Relaxed point defects in Cu5BeMg9Al5Te20 (I-4)

Each is one defect in a periodic cell, named by the atoms that it adds and removes. Nearby atoms may have rearranged, and its site needn't be the most stable one. Unless it was free, the lattice is the bulk crystal's, which may come from another functional.

One interstitial Te atom (Al10Be2Cu10Mg18Te41, charge -1, atomic moments summing to 0.6 μB), loosely relaxed in r2SCAN+rVV10:
81
Lattice="0 0 12.256 13.8759 0 0 0 13.8759 0" pbc="T T T"
Cu 11.023 8.29 0.1
Cu 8.298 3.021 0.203
Be 6.916 6.845 0.177
Te 4.854 6.291 1.418
Te 8.977 7.469 1.446
Te 1.913 0.79 1.477
Te 6.32 2.072 1.533
Te 0.877 4.833 1.482
Te 3.541 10.343 1.508
Te 7.445 11.851 1.454
Te 11.927 13.123 1.473
Te 10.382 3.579 1.571
Te 13.03 9.072 1.551
Al 6.987 0.021 3.009
Al 4.187 8.291 3.006
Mg 8.344 9.716 2.97
Mg 2.862 12.569 3.018
Mg 11.262 1.408 3.068
Al 1.463 2.827 3.062
Mg 5.593 4.213 3.098
Al 9.726 5.563 3.106
Mg 0.002 6.926 3.083
Al 12.539 11.159 3.076
Te 9.035 0.644 4.487
Te 2.148 7.813 4.608
Te 6.231 8.827 4.564
Te 10.486 10.51 4.573
Te 0.704 11.873 4.614
Te 4.981 13.403 4.633
Te 13.427 2.115 4.7
Te 3.463 3.423 4.659
Te 7.72 4.966 4.679
Te 11.759 6.074 4.67
Cu 10.37 12.743 5.776
Be 0.405 0.112 5.885
Mg 5.369 11.023 5.933
Cu 1.244 9.801 6.036
Cu 4.268 1.494 6.176
Mg 8.338 2.717 6.173
Cu 12.479 4.05 6.153
Mg 2.774 5.626 6.19
Cu 6.964 6.924 6.168
Mg 11.089 8.307 6.157
Te 12.39 13.461 7.228
Te 2.218 0.646 7.453
Te 0.528 4.954 7.641
Te 13.262 9.032 7.642
Te 3.171 10.436 7.589
Te 10.53 3.34 7.683
Te 5.004 6.259 7.69
Te 8.92 7.59 7.703
Te 6.157 2.172 7.776
Te 9.349 12.84 8.059
Te 6.808 11.133 8.226
Al 10.878 1.085 9.046
Mg 12.257 11.292 8.993
Mg 1.273 2.705 9.111
Al 2.682 12.509 9.127
Al 0.001 7.002 9.199
Al 5.556 4.244 9.284
Mg 9.721 5.452 9.305
Mg 4.308 8.476 9.258
Mg 6.993 13.855 9.352
Al 8.301 9.432 9.456
Te 12.987 1.875 10.632
Te 3.435 3.605 10.681
Te 2.073 7.547 10.718
Te 0.625 11.935 10.662
Te 11.882 6.398 10.797
Te 10.377 10.242 10.837
Te 4.663 13.047 10.802
Te 9 1.07 11.018
Te 7.499 4.94 10.963
Te 6.362 8.811 11.146
Cu 13.849 0.032 12.192
Mg 4.12 1.442 12.243
Mg 12.551 4.105 12.188
Cu 2.836 5.585 12.219
Mg 1.312 9.745 12.202
Cu 5.479 11.012 12.22
Mg 9.662 12.564 12.213

One interstitial Mg atom (Al10Be2Cu10Mg19Te40, charge +1, atomic moments summing to 0.4 μB), loosely relaxed in r2SCAN+rVV10:
81
Lattice="0 0 12.256 13.8759 0 0 0 13.8759 0" pbc="T T T"
Mg 12.536 4.155 0.039
Cu 10.995 8.355 0.045
Cu 13.845 13.845 0.001
Mg 4.206 1.216 0.073
Cu 8.439 2.748 0.074
Be 7.012 6.913 0.086
Mg 1.313 9.855 0.111
Te 4.904 6.357 1.322
Te 8.997 7.521 1.433
Te 7.476 11.842 1.445
Te 1.923 0.705 1.51
Te 6.423 1.994 1.485
Te 0.93 4.766 1.495
Te 12.966 9.114 1.536
Te 3.613 10.401 1.475
Te 11.907 13.129 1.523
Te 10.369 3.458 1.597
Al 4.196 8.321 2.95
Mg 5.565 4.179 2.961
Al 9.663 5.52 3.045
Mg 13.84 6.918 2.97
Mg 8.313 9.707 3.005
Al 1.414 2.724 3.097
Al 12.448 11.141 3.137
Mg 2.727 12.469 3.129
Al 6.949 13.842 3.055
Mg 11.153 1.334 3.19
Te 2.076 7.905 4.448
Te 3.451 3.367 4.603
Te 7.646 4.942 4.629
Te 11.745 6.056 4.584
Te 6.172 8.9 4.571
Te 10.417 10.488 4.646
Te 4.899 13.306 4.589
Te 8.959 0.492 4.651
Te 13.352 2.03 4.777
Te 0.538 11.866 4.759
Mg 2.69 5.685 5.891
Cu 12.381 4.033 6.027
Cu 6.977 6.977 6.028
Cu 1.392 9.824 6.05
Cu 4.056 1.351 6.087
Mg 11.049 8.246 6.133
Mg 5.598 11.124 6.114
Be 13.868 13.87 6.121
Mg 8.266 2.701 6.151
Cu 9.79 12.458 6.187
Te 2.019 0.561 7.44
Te 4.807 6.393 7.517
Te 11.848 13.324 7.468
Te 6.046 1.959 7.589
Te 13.332 8.959 7.553
Te 3.337 10.491 7.588
Te 10.496 3.454 7.66
Te 0.563 4.923 7.677
Te 8.843 7.576 7.67
Te 7.825 11.641 7.669
Al 11.119 1.378 9.126
Al 5.927 4.184 9.134
Mg 12.467 11.135 9.079
Al 2.719 12.509 9.109
Mg 1.352 2.573 9.188
Mg 2.858 5.526 9.197
Al 13.773 7.016 9.206
Mg 4.269 8.517 9.23
Al 8.339 9.614 9.245
Mg 6.955 13.799 9.155
Mg 9.649 5.517 9.35
Te 9.08 0.852 10.692
Te 3.632 3.432 10.69
Te 10.389 10.286 10.717
Te 0.707 11.934 10.688
Te 4.775 12.975 10.673
Te 13.094 1.93 10.767
Te 11.853 6.403 10.824
Te 1.991 7.586 10.79
Te 6.417 8.911 10.926
Te 7.657 4.888 11.154
Cu 2.895 5.494 12.161
Cu 5.563 11 12.164
Mg 9.705 12.511 12.224

One interstitial Be atom (Al10Be3Cu10Mg18Te40, charge +1, atomic moments summing to 0.4 μB), relaxed in r2SCAN+rVV10:
81
Lattice="0 0 12.256 13.8759 0 0 0 13.8759 0" pbc="T T T"
Cu 2.861 5.576 0.034
Cu 11.007 8.366 0.002
Mg 1.322 9.79 0.001
Mg 12.542 4.208 0.114
Te 4.915 6.41 1.347
Te 8.983 7.481 1.328
Te 7.46 11.861 1.44
Te 1.906 0.798 1.485
Te 6.412 2.03 1.456
Te 10.297 3.483 1.522
Te 12.979 9.113 1.511
Te 3.554 10.44 1.493
Te 11.914 13.191 1.474
Te 0.903 4.844 1.572
Mg 8.314 9.681 2.932
Al 6.938 0 3.034
Mg 5.557 4.21 2.955
Al 9.665 5.542 3.008
Al 4.2 8.38 2.971
Al 1.376 2.771 3.13
Mg 13.858 6.993 3.074
Al 12.471 11.18 3.076
Mg 2.728 12.558 3.105
Mg 11.13 1.378 3.154
Te 8.947 0.524 4.641
Te 3.45 3.386 4.604
Te 7.65 5.019 4.603
Te 11.718 6.05 4.589
Te 2.152 7.883 4.555
Te 6.202 8.916 4.57
Te 10.418 10.515 4.56
Te 4.912 13.369 4.618
Te 0.551 11.895 4.728
Te 13.297 2.069 4.793
Mg 2.824 5.656 6.026
Be 13.871 0.019 6.095
Cu 4.094 1.421 6.143
Mg 8.194 2.753 6.05
Cu 6.896 6.972 6.105
Mg 11.109 8.307 6.078
Cu 1.424 9.871 6.059
Mg 5.595 11.137 6.099
Cu 9.767 12.444 6.127
Cu 12.457 4.106 6.182
Te 2.033 0.552 7.438
Te 11.835 13.3 7.422
Te 13.357 9.003 7.538
Te 0.568 4.936 7.646
Te 8.868 7.725 7.588
Te 3.383 10.443 7.621
Te 6.042 2.182 7.684
Te 10.45 3.466 7.682
Te 4.97 6.236 7.651
Te 7.804 11.744 7.662
Al 11.085 1.304 9.105
Mg 1.507 2.694 9.094
Be 12.446 4.231 9.089
Mg 12.493 11.148 9.071
Al 2.728 12.488 9.105
Mg 6.915 0.006 9.182
Al 5.528 4.232 9.247
Mg 9.544 5.653 9.25
Al 0.078 7.073 9.179
Al 8.315 9.698 9.227
Mg 4.212 8.361 9.272
Te 13.115 2.091 10.633
Te 9.071 0.868 10.711
Te 11.876 6.338 10.672
Te 10.394 10.305 10.692
Te 0.701 11.988 10.694
Te 4.755 13.013 10.69
Te 3.496 3.598 10.767
Te 2.042 7.543 10.811
Te 7.471 4.918 10.913
Te 6.39 8.979 10.901
Cu 13.85 0.055 12.207
Cu 8.351 2.864 12.205
Cu 5.517 11.038 12.192
Mg 9.699 12.507 12.228
Mg 4.172 1.35 12.25
Be 6.937 6.952 12.253

One interstitial Al atom (Al11Be2Cu10Mg18Te40, charge +3), relaxed in r2SCAN+rVV10:
81
Lattice="0 0 12.256 13.8759 0 0 0 13.8759 0" pbc="T T T"
Mg 4.198 1.333 0.009
Cu 2.848 5.586 0.049
Be 6.92 6.945 0.01
Mg 1.316 9.825 0.013
Cu 0.054 13.789 0.103
Mg 12.549 4.165 0.19
Cu 10.873 8.623 0.276
Te 4.896 6.423 1.344
Te 8.958 7.439 1.374
Te 7.466 11.83 1.434
Te 1.938 0.814 1.526
Te 6.436 2 1.464
Te 10.292 3.463 1.537
Te 3.55 10.455 1.486
Te 11.895 13.194 1.502
Te 0.903 4.844 1.587
Te 13.008 9.106 1.557
Mg 5.566 4.207 2.895
Al 9.673 5.511 3.049
Al 4.197 8.404 2.959
Mg 8.296 9.671 2.958
Al 6.954 13.835 3.031
Mg 13.842 6.963 3.12
Al 12.475 11.183 3.101
Mg 2.755 12.55 3.133
Mg 11.144 1.388 3.193
Al 1.381 2.784 3.159
Te 2.148 7.902 4.542
Te 8.966 0.488 4.644
Te 3.498 3.352 4.583
Te 7.615 5.038 4.599
Te 6.181 8.912 4.581
Te 10.417 10.514 4.561
Te 4.94 13.36 4.639
Te 11.719 5.999 4.654
Te 0.555 11.893 4.732
Te 13.309 2.089 4.843
Mg 7.969 2.683 5.889
Mg 3.039 5.7 5.863
Be 0.01 0.018 6.09
Cu 6.84 6.973 6.125
Mg 11.088 8.301 6.059
Cu 1.434 9.878 6.062
Mg 5.601 11.127 6.121
Cu 4.136 1.416 6.161
Cu 9.769 12.419 6.155
Cu 12.482 4.094 6.35
Te 2.058 0.519 7.405
Te 11.852 13.271 7.409
Te 13.351 8.993 7.504
Te 10.336 3.366 7.645
Te 0.73 4.974 7.606
Te 8.845 7.723 7.56
Te 3.381 10.434 7.631
Te 6.041 2.158 7.748
Te 4.96 6.239 7.713
Te 7.818 11.72 7.68
Al 12.487 4.154 9.005
Al 11.024 1.194 9.096
Mg 1.664 2.655 9.052
Al 0.144 7.123 9.142
Mg 12.512 11.124 9.067
Al 2.757 12.484 9.107
Mg 9.413 5.639 9.196
Al 8.303 9.67 9.237
Mg 6.923 13.836 9.211
Al 5.527 4.225 9.281
Mg 4.207 8.387 9.309
Te 13.139 2.062 10.557
Te 11.884 6.236 10.558
Te 10.42 10.254 10.673
Te 0.699 12.009 10.675
Te 4.758 12.998 10.71
Te 9.082 0.837 10.753
Te 3.506 3.6 10.816
Te 2.025 7.548 10.841
Te 6.4 8.965 10.922
Te 7.466 4.897 10.951
Cu 8.353 2.841 12.222
Cu 5.518 11.022 12.196
Mg 9.714 12.445 12.24

Te in place of one Cu atom (Al10Be2Cu9Mg18Te41, charge +3), relaxed in r2SCAN+rVV10:
80
Lattice="0 0 12.256 13.8759 0 0 0 13.8759 0" pbc="T T T"
Mg 12.551 4.177 0.011
Cu 2.846 5.508 0.049
Cu 11.052 8.32 0.045
Mg 4.092 1.533 0.119
Be 6.99 6.796 0.107
Te 8.998 7.454 1.346
Te 6.432 2.024 1.448
Te 4.912 6.331 1.351
Te 1.895 0.74 1.518
Te 10.331 3.483 1.509
Te 11.915 13.158 1.546
Te 0.889 4.777 1.556
Te 12.976 9.094 1.588
Te 3.293 10.277 1.717
Te 7.777 11.919 1.691
Mg 5.572 4.167 3.012
Al 9.688 5.504 3.019
Al 1.364 2.744 3.14
Mg 13.869 6.91 3.067
Al 4.256 8.172 3.101
Mg 8.399 9.502 3.086
Al 12.472 11.152 3.135
Al 6.907 0.135 3.165
Mg 11.133 1.406 3.158
Mg 2.68 12.649 3.251
Te 3.44 3.372 4.596
Te 7.674 4.978 4.602
Te 11.72 6.04 4.574
Te 2.145 7.836 4.596
Te 6.215 8.886 4.638
Te 10.433 10.516 4.648
Te 8.972 0.529 4.689
Te 4.918 13.348 4.685
Te 13.3 2.031 4.78
Te 0.541 11.835 4.8
Be 13.839 0.007 6.103
Cu 4.053 1.431 6.149
Cu 12.456 4.076 6.089
Mg 2.754 5.576 6.119
Cu 6.966 6.914 6.117
Mg 11.156 8.263 6.105
Cu 1.413 9.802 6.125
Mg 5.598 11.112 6.148
Mg 8.279 2.784 6.153
Cu 9.805 12.474 6.189
Te 1.988 0.585 7.429
Te 11.847 13.323 7.483
Te 6.024 2.182 7.648
Te 10.503 3.455 7.63
Te 0.514 4.923 7.575
Te 5.007 6.194 7.61
Te 8.917 7.633 7.619
Te 13.363 8.949 7.609
Te 3.385 10.446 7.658
Te 7.823 11.704 7.676
Al 2.584 12.486 9.039
Mg 7.072 0.075 9.078
Al 11.175 1.421 9.111
Mg 1.346 2.757 9.081
Mg 12.5 11.131 9.073
Al 5.537 4.214 9.247
Al 13.864 6.914 9.18
Mg 4.064 8.242 9.179
Al 8.465 9.669 9.163
Mg 9.72 5.542 9.28
Te 4.659 13.4 10.477
Te 9.113 0.923 10.686
Te 13.15 1.968 10.728
Te 3.459 3.601 10.701
Te 6.461 8.661 10.725
Te 0.701 11.955 10.748
Te 11.866 6.402 10.788
Te 2.006 7.434 10.793
Te 10.418 10.281 10.752
Te 7.51 4.887 10.894
Mg 1.179 9.651 12.14
Mg 9.842 12.589 12.11
Cu 8.386 2.865 12.227
Te 5.505 11.087 12.224
Cu 13.822 0.029 12.254

Te in place of one Cu atom (Al10Be2Cu9Mg18Te41, charge +1), loosely relaxed in r2SCAN+rVV10:
80
Lattice="0 0 12.256 13.8759 0 0 0 13.8759 0" pbc="T T T"
Mg 12.545 4.187 0.021
Cu 10.997 8.347 0.046
Mg 4.184 1.478 0.139
Cu 2.862 5.517 0.053
Be 7.013 6.795 0.101
Mg 9.683 12.53 0.067
Te 4.923 6.36 1.362
Te 8.974 7.502 1.391
Te 1.941 0.736 1.523
Te 6.476 2.018 1.521
Te 10.329 3.496 1.521
Te 7.479 11.898 1.548
Te 11.937 13.159 1.523
Te 0.895 4.782 1.557
Te 12.951 9.095 1.569
Te 3.229 10.3 1.791
Mg 5.604 4.185 3.014
Al 9.689 5.539 3.024
Mg 8.363 9.735 2.989
Al 7.047 0.008 3.128
Mg 11.132 1.384 3.147
Al 1.385 2.74 3.132
Mg 0.019 6.946 3.054
Al 4.266 8.228 3.106
Al 12.484 11.164 3.123
Mg 2.767 12.669 3.288
Te 3.458 3.375 4.592
Te 7.69 5.004 4.632
Te 11.753 6.036 4.566
Te 2.166 7.798 4.622
Te 6.262 8.887 4.629
Te 10.46 10.509 4.642
Te 9.015 0.57 4.74
Te 5.001 13.391 4.71
Te 13.3 2.043 4.761
Te 0.557 11.861 4.782
Be 13.836 0.021 6.09
Cu 12.455 4.072 6.102
Mg 2.756 5.552 6.136
Mg 11.185 8.265 6.084
Cu 1.407 9.806 6.087
Mg 5.612 11.111 6.12
Cu 4.078 1.445 6.168
Mg 8.298 2.805 6.173
Cu 6.95 6.933 6.164
Cu 9.814 12.46 6.189
Te 1.967 0.62 7.4
Te 11.863 13.32 7.49
Te 0.515 4.914 7.602
Te 4.968 6.21 7.634
Te 8.967 7.636 7.604
Te 13.371 8.962 7.617
Te 3.379 10.462 7.607
Te 6.051 2.201 7.678
Te 10.516 3.458 7.679
Te 7.829 11.687 7.68
Al 2.594 12.523 8.999
Mg 7.079 0.053 9.106
Al 11.183 1.398 9.141
Mg 1.377 2.757 9.111
Mg 12.497 11.139 9.105
Al 13.86 6.921 9.194
Mg 4.098 8.337 9.245
Al 8.49 9.655 9.182
Al 5.548 4.24 9.263
Mg 9.707 5.56 9.301
Te 4.647 13.362 10.45
Te 6.538 8.564 10.648
Te 9.148 0.856 10.718
Te 13.167 1.974 10.748
Te 3.494 3.581 10.743
Te 0.724 11.952 10.733
Te 11.858 6.42 10.808
Te 2.001 7.43 10.792
Te 10.413 10.334 10.776
Te 7.533 4.846 10.924
Te 4.782 10.719 11.623
Cu 8.394 2.805 12.231
Mg 1.226 9.664 12.186
Cu 13.861 0.022 12.252

Te in place of one Mg atom (Al10Be2Cu10Mg17Te41, charge +1, atomic moments summing to 0.6 μB), relaxed in r2SCAN+rVV10:
80
Lattice="0 0 12.256 13.8759 0 0 0 13.8759 0" pbc="T T T"
Cu 13.847 0.008 0.012
Mg 12.53 4.181 0.02
Cu 2.832 5.519 0.005
Be 6.939 6.931 0.003
Mg 1.32 9.704 0.016
Mg 9.667 12.539 0.001
Cu 11.035 8.342 0.059
Te 4.896 6.345 1.315
Te 8.966 7.488 1.342
Te 6.413 2.039 1.416
Te 1.936 0.726 1.52
Te 10.31 3.481 1.523
Te 0.881 4.782 1.549
Te 3.563 10.375 1.523
Te 7.43 11.858 1.499
Te 11.893 13.149 1.524
Te 12.985 9.109 1.577
Al 4.116 8.265 2.948
Al 6.944 0.055 3.031
Mg 5.556 4.182 2.951
Al 9.666 5.539 2.996
Mg 8.322 9.67 2.96
Al 1.374 2.73 3.117
Mg 13.844 6.924 3.058
Al 12.443 11.157 3.13
Mg 2.646 12.454 3.117
Mg 11.112 1.373 3.168
Te 6.239 8.569 4.495
Te 3.433 3.419 4.59
Te 7.671 4.924 4.592
Te 11.698 6.046 4.58
Te 2.12 7.817 4.576
Te 10.398 10.493 4.63
Te 4.786 13.587 4.552
Te 8.933 0.499 4.687
Te 13.307 2.033 4.776
Te 0.517 11.854 4.788
Te 6.136 11.251 5.711
Be 0.017 0.027 6.12
Cu 12.457 4.081 6.094
Mg 2.747 5.615 6.134
Mg 11.137 8.276 6.116
Cu 1.409 9.813 6.112
Cu 4.032 1.539 6.223
Mg 8.293 2.744 6.167
Cu 6.966 6.785 6.203
Cu 9.877 12.468 6.196
Te 2.016 0.575 7.487
Te 11.902 13.34 7.498
Te 0.517 4.927 7.6
Te 8.903 7.669 7.646
Te 13.36 8.972 7.618
Te 3.372 10.444 7.598
Te 6.048 2.199 7.697
Te 10.504 3.456 7.655
Te 4.958 6.212 7.68
Te 8.068 11.819 7.92
Al 11.16 1.41 9.14
Mg 1.361 2.758 9.112
Mg 12.496 11.144 9.125
Al 2.706 12.473 9.116
Al 0.007 6.939 9.201
Mg 6.881 0.085 9.269
Al 5.523 4.227 9.289
Mg 9.693 5.56 9.288
Mg 4.191 8.355 9.268
Al 8.357 9.6 9.325
Te 9.109 0.897 10.709
Te 3.473 3.541 10.749
Te 0.723 11.93 10.748
Te 4.748 12.966 10.703
Te 13.145 1.964 10.75
Te 11.863 6.418 10.792
Te 2.024 7.486 10.782
Te 10.404 10.307 10.778
Te 7.499 4.927 10.901
Te 6.366 8.955 10.921
Mg 4.157 1.316 12.243
Cu 8.368 2.881 12.201
Cu 5.519 11.012 12.222

Cu in place of one Te atom (Al10Be2Cu11Mg18Te39, charge -1), relaxed in r2SCAN+rVV10:
80
Lattice="0 0 12.256 13.8759 0 0 0 13.8759 0" pbc="T T T"
Cu 2.8 5.628 0.005
Be 6.936 6.918 0.026
Mg 9.784 12.468 0.013
Cu 11.427 7.805 0.403
Mg 0.875 9.778 0.51
Te 4.884 6.393 1.359
Te 8.977 7.457 1.362
Te 1.986 0.731 1.526
Te 6.41 2.008 1.474
Te 10.275 3.513 1.535
Te 0.858 4.731 1.518
Te 3.491 10.411 1.469
Te 7.474 11.841 1.458
Te 11.928 13.376 1.499
Cu 12.558 9.353 1.701
Mg 13.289 7.011 2.362
Al 12.926 11.336 2.849
Mg 5.54 4.199 2.974
Al 4.118 8.375 2.991
Mg 8.377 9.676 2.987
Al 1.398 2.731 3.131
Al 9.619 5.545 3.065
Al 6.967 13.857 3.064
Mg 11.126 1.471 3.22
Mg 2.84 12.519 3.178
Te 1.893 7.842 4.287
Te 10.684 10.484 4.336
Te 11.731 6.057 4.537
Te 3.44 3.403 4.637
Te 6.179 8.896 4.578
Te 8.979 0.474 4.677
Te 7.609 4.981 4.663
Te 4.995 13.333 4.725
Te 13.346 2.048 4.825
Te 0.684 11.955 4.841
Mg 2.685 5.757 5.959
Mg 11.155 8.337 6.019
Cu 1.427 9.738 6.01
Cu 9.901 12.314 6.046
Mg 8.25 2.719 6.121
Cu 12.491 4.129 6.107
Be 0.052 0.032 6.189
Cu 4.085 1.42 6.176
Cu 6.889 6.979 6.175
Mg 5.669 11.068 6.22
Te 11.879 13.249 7.478
Te 2.059 0.565 7.551
Te 10.499 3.395 7.586
Te 0.573 5 7.585
Te 8.934 7.69 7.606
Te 13.349 8.984 7.594
Te 3.371 10.381 7.637
Te 6.049 2.171 7.713
Te 4.886 6.271 7.654
Te 7.968 11.641 7.718
Al 11.152 1.348 9.093
Mg 1.407 2.815 9.073
Al 5.499 4.252 9.236
Mg 9.627 5.51 9.177
Al 0.005 6.981 9.22
Mg 12.497 11.098 9.197
Al 2.703 12.418 9.167
Mg 6.983 13.838 9.161
Mg 4.101 8.327 9.4
Al 8.467 9.605 9.36
Te 13.177 1.944 10.64
Te 9.129 0.828 10.706
Te 11.825 6.236 10.679
Te 4.796 12.983 10.674
Te 3.471 3.621 10.76
Te 0.73 11.871 10.823
Te 7.485 4.903 10.882
Te 6.404 8.942 10.914
Te 1.861 7.656 10.954
Te 10.539 10.109 10.964
Cu 0.035 0.046 12.21
Mg 4.177 1.349 12.214
Cu 8.353 2.828 12.198
Mg 12.527 4.074 12.248
Cu 5.512 11.007 12.213

Cu in place of one Te atom (Al10Be2Cu11Mg18Te39, charge -3), relaxed in r2SCAN+rVV10:
80
Lattice="0 0 12.256 13.8759 0 0 0 13.8759 0" pbc="T T T"
Cu 13.817 0.028 0.003
Cu 2.773 5.593 0.023
Be 6.887 6.934 0.012
Cu 5.434 10.95 0.022
Mg 12.536 4.139 0.07
Mg 0.699 9.789 0.228
Cu 11.577 7.408 0.486
Te 8.988 7.446 1.323
Te 4.863 6.363 1.371
Te 3.345 10.357 1.434
Te 7.49 11.813 1.387
Te 11.802 13.238 1.445
Te 1.95 0.73 1.51
Te 6.404 2.028 1.471
Te 10.265 3.519 1.549
Cu 12.547 9.244 1.533
Te 0.864 4.755 1.601
Mg 13.376 7.102 2.565
Al 12.771 11.154 2.834
Mg 5.591 4.225 3.013
Al 4.093 8.371 2.968
Mg 8.372 9.674 2.953
Al 6.988 13.825 2.993
Mg 11.156 1.397 3.125
Al 1.412 2.718 3.135
Al 9.644 5.579 3.068
Mg 2.742 12.472 3.129
Te 1.94 7.824 4.369
Te 10.575 10.514 4.432
Te 6.165 8.898 4.535
Te 8.969 0.53 4.614
Te 3.462 3.411 4.624
Te 11.692 6.077 4.636
Te 4.936 13.354 4.586
Te 7.636 5.07 4.713
Te 13.328 2.031 4.808
Te 0.592 11.915 4.796
Mg 2.727 5.732 5.996
Cu 1.418 9.767 6.022
Cu 4.117 1.417 6.125
Mg 8.245 2.747 6.084
Cu 12.456 4.094 6.124
Mg 11.017 8.356 6.123
Mg 5.603 11.114 6.094
Cu 9.846 12.405 6.063
Be 0.018 13.874 6.17
Cu 6.99 7.113 6.281
Te 2.072 0.592 7.479
Te 7.804 11.782 7.544
Te 11.859 13.246 7.523
Te 10.455 3.399 7.609
Te 0.579 4.963 7.563
Te 13.338 8.97 7.568
Te 3.381 10.42 7.619
Te 6.048 2.2 7.692
Te 4.916 6.297 7.655
Te 8.884 7.997 7.836
Mg 7.043 0.007 9.119
Al 11.132 1.366 9.14
Mg 1.373 2.782 9.082
Mg 9.523 5.635 9.075
Al 2.846 12.514 9.12
Al 5.493 4.266 9.231
Al 13.842 6.953 9.186
Mg 12.666 11.101 9.25
Mg 4.078 8.348 9.401
Al 8.523 10.214 9.77
Te 11.797 6.087 10.57
Te 13.158 1.968 10.696
Te 3.456 3.605 10.748
Te 4.898 13.004 10.686
Te 9.16 0.751 10.755
Te 0.907 12.025 10.756
Te 7.479 4.891 10.871
Te 1.829 7.601 10.914
Te 6.295 8.916 10.939
Te 11.521 9.876 11.445
Mg 9.788 12.028 11.896
Mg 4.172 1.337 12.217
Cu 8.356 2.804 12.181

Cu in place of one Te atom (Al10Be2Cu11Mg18Te39, charge -2, atomic moments summing to 0.4 μB), loosely relaxed in r2SCAN+rVV10:
80
Lattice="0 0 12.256 13.8759 0 0 0 13.8759 0" pbc="T T T"
Mg 12.543 4.107 0.024
Cu 2.782 5.613 0.023
Be 6.925 6.927 0.022
Mg 9.852 12.415 0.049
Cu 11.458 7.746 0.355
Mg 0.783 9.765 0.388
Te 8.988 7.453 1.348
Te 4.876 6.391 1.358
Te 3.432 10.382 1.442
Te 7.479 11.831 1.445
Te 1.986 0.745 1.524
Te 6.412 2.008 1.466
Te 10.274 3.513 1.529
Te 0.845 4.787 1.575
Cu 12.529 9.365 1.562
Te 11.963 13.341 1.561
Mg 13.284 7.131 2.457
Al 12.929 11.208 2.875
Mg 5.545 4.202 2.962
Al 4.103 8.376 2.988
Mg 8.383 9.669 2.984
Al 6.974 13.849 3.045
Al 1.402 2.749 3.128
Al 9.622 5.549 3.058
Mg 2.804 12.496 3.148
Mg 11.141 1.475 3.208
Te 1.916 7.84 4.338
Te 10.641 10.5 4.378
Te 3.455 3.411 4.628
Te 11.707 6.037 4.572
Te 6.173 8.9 4.562
Te 8.978 0.493 4.658
Te 7.607 4.983 4.654
Te 4.97 13.341 4.667
Te 13.354 2.046 4.829
Te 0.68 11.945 4.857
Mg 2.708 5.751 5.974
Mg 11.12 8.334 6.029
Cu 1.435 9.747 6.043
Mg 8.248 2.724 6.111
Cu 12.478 4.11 6.124
Cu 9.879 12.342 6.054
Be 0.058 0.028 6.196
Cu 4.11 1.424 6.15
Cu 6.887 6.986 6.165
Mg 5.65 11.092 6.175
Te 2.076 0.6 7.523
Te 11.879 13.241 7.495
Te 10.486 3.376 7.6
Te 0.578 4.986 7.576
Te 8.903 7.724 7.617
Te 13.334 8.985 7.594
Te 3.391 10.401 7.644
Te 6.055 2.172 7.716
Te 4.895 6.275 7.661
Te 7.912 11.691 7.658
Al 11.155 1.337 9.117
Mg 1.398 2.812 9.088
Mg 9.602 5.528 9.144
Al 2.737 12.465 9.149
Al 5.502 4.255 9.239
Al 13.873 6.972 9.203
Mg 12.51 11.086 9.246
Mg 7.003 13.841 9.156
Mg 4.106 8.34 9.404
Al 8.503 9.694 9.394
Te 11.819 6.191 10.636
Te 9.147 0.783 10.734
Te 13.173 1.952 10.673
Te 4.826 12.991 10.677
Te 3.472 3.618 10.765
Te 0.775 11.911 10.79
Te 7.488 4.895 10.884
Te 1.864 7.628 10.927
Te 6.388 8.938 10.917
Te 10.651 10.043 11.07
Cu 0.023 0.035 12.226
Mg 4.182 1.343 12.211
Cu 8.356 2.811 12.187
Cu 5.486 10.99 12.228

Cu in place of one Te atom (Al10Be2Cu11Mg18Te39, charge -4, atomic moments summing to 0.4 μB), relaxed in r2SCAN+rVV10:
80
Lattice="0 0 12.256 13.8759 0 0 0 13.8759 0" pbc="T T T"
Cu 2.767 5.557 0.005
Be 6.863 6.931 0.024
Cu 5.512 10.956 0.007
Mg 12.553 4.201 0.081
Mg 0.898 9.599 0.36
Cu 11.564 7.358 0.488
Te 8.961 7.445 1.312
Te 4.847 6.343 1.372
Cu 12.571 9.257 1.381
Te 7.523 11.831 1.406
Te 1.94 0.72 1.499
Te 6.41 2.035 1.468
Te 10.279 3.533 1.538
Te 3.474 10.366 1.463
Te 11.814 13.236 1.471
Te 0.881 4.777 1.624
Mg 13.447 7.229 2.485
Al 12.603 11.022 2.838
Mg 5.608 4.227 3.021
Al 9.683 5.609 3.045
Al 4.127 8.356 2.989
Mg 8.416 9.678 2.963
Al 6.982 13.834 3.003
Mg 11.149 1.404 3.115
Al 1.409 2.712 3.124
Mg 2.684 12.446 3.121
Te 1.967 7.839 4.39
Te 6.191 8.897 4.541
Te 8.963 0.553 4.621
Te 3.463 3.405 4.618
Te 11.741 6.122 4.589
Te 10.483 10.576 4.576
Te 4.891 13.371 4.551
Te 7.674 5.073 4.697
Te 13.321 2.025 4.803
Te 0.517 11.894 4.756
Mg 2.738 5.728 5.993
Cu 1.399 9.799 6.019
Mg 5.555 11.133 6.047
Cu 4.093 1.411 6.132
Mg 8.246 2.76 6.092
Cu 12.453 4.124 6.079
Mg 11.016 8.35 6.129
Cu 9.796 12.481 6.175
Be 13.871 13.848 6.159
Cu 7.035 7.109 6.266
Te 2.045 0.571 7.486
Te 0.581 4.953 7.54
Te 7.711 11.806 7.525
Te 10.472 3.412 7.592
Te 4.956 6.272 7.62
Te 13.332 8.986 7.578
Te 3.367 10.427 7.613
Te 11.863 13.246 7.575
Te 6.041 2.187 7.684
Te 8.892 8.009 7.843
Al 11.151 1.392 9.148
Mg 1.356 2.772 9.075
Mg 9.53 5.648 9.062
Mg 7.012 13.873 9.138
Al 5.498 4.255 9.224
Al 13.87 6.957 9.159
Al 2.783 12.484 9.152
Mg 4.15 8.346 9.343
Mg 12.59 11.057 9.337
Al 8.565 10.291 9.786
Te 11.814 6.103 10.532
Te 9.148 0.796 10.737
Te 13.166 1.969 10.733
Te 3.46 3.574 10.732
Te 4.866 12.995 10.696
Te 1.926 7.542 10.818
Te 0.892 11.898 10.821
Te 7.479 4.899 10.862
Te 6.333 8.913 10.932
Te 11.29 9.866 11.463
Mg 9.795 12.138 11.945
Mg 4.171 1.325 12.229
Cu 8.36 2.828 12.182
Cu 13.82 13.842 12.238
